Relaxed structures from a DFT study of a free-standing (110) film of 8 cation layers cut from monoclinic (P21/c) HfO2; with 2 H2O taken up on each face per 38 Å² cell

They can include metastable forms, forms that only their symmetry keeps from distorting, and reference structures, such as a clean host or a free molecule. Many lattices were held, and may come from another functional. Learned potentials proposed many of the starting structures, and made any amorphous part.

A film (8 H, 16 Hf and 36 O atoms), relaxed in r2SCAN+rVV10:
60
Lattice="5.2489 0 0 -0.8223 7.2154 0 0 0 31.7" pbc="T T F"
H 4.066 3.966 7.019
H 0.591 0.238 7.489
H 4.261 6.04 7.66
O 4.169 7.063 7.728
O 4.327 4.503 7.77
H 1.86 5.847 8.716
O 0.564 1.995 9.439
O 3.291 2.089 9.388
O 1.905 6.513 9.408
Hf 4.618 3.689 9.659
Hf 4.544 0.432 9.834
O 4.523 5.749 10.134
O 1.169 4.1 10.65
Hf 1.988 2.231 11.002
Hf 1.014 6.021 11.312
O 3.722 3.421 11.448
O 3.261 0.477 11.536
O 0.646 0.586 11.524
O 2.317 5.564 12.933
O -0.292 5.493 12.976
O 1.862 2.715 13.054
Hf 4.55 0.05 13.206
Hf 3.632 3.849 13.414
O 4.478 2.013 13.751
O 1.08 0.326 14.346
Hf 1.094 5.71 14.709
Hf 1.027 2.302 14.869
O 2.889 6.842 15.016
O -0.206 4.071 15.109
O 2.415 4.007 15.188
O 2.33 1.835 16.511
O 4.95 1.771 16.59
O 1.033 6.215 16.684
Hf 3.718 3.54 16.83
Hf 3.65 0.132 16.991
O 3.664 5.517 17.353
O 0.266 3.829 17.949
Hf 1.112 1.993 18.286
Hf 0.194 5.792 18.494
O 2.882 3.127 18.646
O 5.036 0.349 18.724
O 2.427 0.278 18.766
O 4.098 5.256 20.175
O 1.483 5.365 20.164
O 1.022 2.421 20.252
Hf 2.908 7.036 20.388
Hf 2.756 3.611 20.698
O 3.575 1.742 21.05
O 0.22 0.094 21.566
Hf 0.2 5.41 21.866
Hf 0.126 2.153 22.04
O 1.453 3.753 22.312
O 4.179 3.847 22.261
O 2.017 6.544 22.291
H 2.063 7.208 22.984
O 0.416 1.339 23.93
O -0.245 5.995 23.972
H -0.339 7.018 24.04
H 4.156 5.604 24.213
H 0.676 1.877 24.681

A film (8 H, 16 Hf and 36 O atoms), relaxed in r2SCAN+rVV10:
60
Lattice="5.2489 0 0 -0.8223 7.2154 0 0 0 31.6" pbc="T T F"
H 5.098 0.542 7.02
H 4.282 5.262 7.396
O 4.492 4.351 7.665
O 3.939 7.141 7.672
H 2.643 2.066 8.359
H 1.579 6.18 8.489
O 3.167 2.145 9.163
O 1.79 6.612 9.324
O 0.498 1.999 9.413
Hf 4.649 3.754 9.52
Hf 4.556 0.338 9.623
O 4.474 5.74 10.102
O 1.182 4.126 10.538
Hf 1.912 2.225 10.982
Hf 1.024 6.042 11.221
O 3.701 3.326 11.313
O 3.258 0.509 11.401
O 0.646 0.566 11.457
O 2.322 5.57 12.816
O -0.295 5.475 12.877
O 1.803 2.751 12.955
Hf 4.541 0.053 13.074
Hf 3.632 3.841 13.282
O 4.445 2.004 13.661
O 1.073 0.327 14.235
Hf 1.087 5.705 14.601
Hf 1.003 2.294 14.788
O 2.881 6.834 14.906
O -0.216 4.064 15.007
O 2.41 3.996 15.069
O 2.316 1.831 16.41
O 4.938 1.765 16.486
O 1.019 6.208 16.575
Hf 3.704 3.537 16.72
Hf 3.639 0.121 16.878
O 3.65 5.509 17.251
O 0.254 3.822 17.842
Hf 1.102 1.987 18.186
Hf 0.184 5.784 18.389
O 2.871 3.121 18.541
O 5.026 0.341 18.617
O 2.416 0.269 18.659
O 4.089 5.25 20.071
O 1.473 5.358 20.06
O 1.013 2.414 20.15
Hf 2.898 7.029 20.281
Hf 2.746 3.605 20.593
O 3.567 1.736 20.943
O 0.209 0.086 21.464
Hf 0.19 5.403 21.762
Hf 0.115 2.146 21.938
O 1.443 3.745 22.208
O 4.169 3.841 22.158
O 2.007 6.538 22.185
H 2.056 7.2 22.88
O 0.404 1.332 23.828
O -0.253 5.988 23.869
H -0.348 7.01 23.937
H 4.149 5.595 24.111
H 0.662 1.87 24.58
